Relaxed structures from a DFT study of the aqueous cleavage of the Si-O bond of Si(OSiH3)F2-OSiH3 (a cluster model of SiO2) by OH⁻ with N(CH3)4⁺; 3 further explicit waters, its parts already together

They can include metastable forms and fragments. Learned potentials proposed many of the starting structures.

The reactants' complex (4 C, 2 F, 25 H, 1 N, 6 O and 3 Si atoms, singlet), relaxed in B3LYP-D4 in a continuum of water:
41
pbc="F F F"
F 1.597 2.455 1.728
Si 1.443 2.039 0.185
F 2.041 0.557 0.176
O -0.127 2.059 -0.105
Si -1.336 2.116 -1.24
O 2.356 3.056 -0.636
Si 3.034 3.512 -2.08
O 1.246 1.055 -2.494
C 0.198 -1.39 2.662
N -1.213 -1.216 2.188
C -2.103 -2.187 2.904
C -1.281 -1.474 0.712
C -1.67 0.182 2.476
O 2.05 -2.472 -0.344
O -1.605 -2.145 -2.65
O 0.924 -1.52 -2.504
H -0.976 3.039 -2.336
H -2.522 2.639 -0.523
H -1.635 0.765 -1.752
H 3.966 2.47 -2.56
H 1.984 3.795 -3.08
H 3.787 4.754 -1.791
H 0.923 1.377 -3.345
H 0.512 -2.419 2.452
H 0.837 -0.682 2.123
H 0.229 -1.191 3.74
H -3.13 -2.046 2.547
H -2.042 -1.986 3.981
H -1.758 -3.204 2.685
H -0.966 -2.506 0.523
H -2.314 -1.32 0.379
H -0.609 -0.776 0.203
H -1.612 0.352 3.557
H -2.703 0.29 2.125
H -1.016 0.88 1.942
H 1.62 -2.108 -1.19
H 2.068 -1.712 0.256
H -2.074 -1.31 -2.506
H -0.619 -1.896 -2.602
H 1.116 0.041 -2.522
H 1.379 -1.873 -3.282

The products' complex (4 C, 2 F, 25 H, 1 N, 6 O and 3 Si atoms, singlet), relaxed in B3LYP-D4 in a continuum of water:
41
pbc="F F F"
F 2.285 1.294 1.775
Si 0.726 1.824 2.21
F -0.872 2.407 2.626
O 0.349 0.313 2.819
Si -0.931 -0.27 3.666
O 1.819 1.459 -1.455
Si 3.312 0.765 -1.353
O 1.416 2.957 3.235
C 0.072 -1.616 -2.098
N -0.629 -1.928 -0.811
C -1.497 -0.768 -0.423
C 0.387 -2.171 0.264
C -1.474 -3.153 -0.987
O -0.481 1.853 -2.929
O 0.433 2.16 0.599
O -1.86 2.821 -0.728
H -1.131 0.467 4.939
H -2.191 -0.235 2.884
H -0.626 -1.687 3.986
H 3.749 0.517 -2.749
H 4.293 1.661 -0.69
H 3.275 -0.527 -0.625
H -0.835 0.999 -3.22
H 0.719 -2.462 -2.358
H 0.664 -0.706 -1.956
H -0.684 -1.457 -2.876
H -0.859 0.107 -0.268
H -2.023 -1.023 0.504
H -2.212 -0.583 -1.232
H -0.141 -2.415 1.192
H 1.024 -3.009 -0.044
H 0.984 -1.263 0.392
H -0.823 -3.986 -1.275
H -2.212 -2.955 -1.773
H -1.976 -3.369 -0.036
H 0.382 1.636 -2.506
H 1.331 1.712 -0.606
H -1.453 2.462 -1.555
H -0.466 2.44 0.312
H 0.759 3.502 3.689
H -2.605 2.23 -0.539

An intermediate (4 C, 2 F, 25 H, 1 N, 6 O and 3 Si atoms, singlet), relaxed in B3LYP-D4 in a continuum of water:
41
pbc="F F F"
F -0.687 3.398 -0.327
Si -1.106 1.863 0.393
F -1.558 0.378 1.113
O -0.889 1.103 -1.084
Si -0.236 1.65 -2.503
O 0.196 1.967 1.42
Si 1.423 3.039 1.65
O -4.666 0.931 -0.469
C 2.515 -0.414 -0.172
N 1.828 -1.692 0.206
C 0.741 -1.983 -0.786
C 2.822 -2.812 0.204
C 1.232 -1.552 1.575
O -2.618 2.462 0.798
O -2.4 -2.212 0.882
O -2.818 -0.918 -1.602
H 1.132 2.181 -2.297
H -0.165 0.471 -3.4
H -1.088 2.683 -3.139
H 2.275 2.489 2.732
H 0.916 4.368 2.069
H 2.248 3.191 0.427
H -4.11 0.253 -0.912
H 2.931 -0.525 -1.179
H 3.311 -0.217 0.555
H 1.776 0.393 -0.152
H 0.037 -1.146 -0.782
H 0.239 -2.91 -0.488
H 1.197 -2.095 -1.776
H 2.302 -3.739 0.475
H 3.605 -2.584 0.938
H 3.252 -2.895 -0.801
H 0.496 -0.741 1.552
H 2.038 -1.322 2.282
H 0.748 -2.499 1.839
H -4.016 1.482 0.014
H -2.748 3.384 0.531
H -3.217 -2.309 1.395
H -2.081 -1.31 1.086
H -2.759 -1.536 -0.842
H -2.099 -0.275 -1.424

An intermediate (4 C, 2 F, 25 H, 1 N, 6 O and 3 Si atoms, singlet), relaxed in B3LYP-D4 in a continuum of water:
41
pbc="F F F"
F -0.103 3.654 0.848
Si 0.95 2.312 1.024
F 2.037 3.278 1.771
O -0.138 1.507 1.969
Si -1.628 1.842 2.593
O 1.091 2.133 -0.611
Si 0.53 2.944 -1.934
O 2.55 -2.54 0.589
C -2.265 -0.094 -1.121
N -1.393 -1.306 -0.988
C -0.076 -1.05 -1.656
C -1.164 -1.598 0.464
C -2.065 -2.478 -1.637
O 3.271 -0.426 -0.593
O 2.105 0.92 1.239
O 1.717 -1.221 2.575
H -2.617 2.092 1.518
H -1.574 3.013 3.501
H -2.043 0.646 3.363
H -0.951 2.944 -1.976
H 1.048 2.227 -3.122
H 1.026 4.341 -1.951
H 3.309 -3.093 0.823
H -1.762 0.751 -0.639
H -3.223 -0.298 -0.629
H -2.416 0.112 -2.187
H 0.401 -0.195 -1.164
H 0.547 -1.945 -1.55
H -0.259 -0.83 -2.714
H -0.532 -2.489 0.544
H -2.135 -1.769 0.943
H -0.661 -0.735 0.914
H -1.414 -3.354 -1.532
H -2.224 -2.244 -2.697
H -3.024 -2.651 -1.136
H 2.837 -0.399 -1.458
H 3.002 -1.346 -0.158
H 1.855 0.131 1.848
H 2.556 0.492 0.422
H 2.048 -1.834 1.786
H 0.786 -1.447 2.721
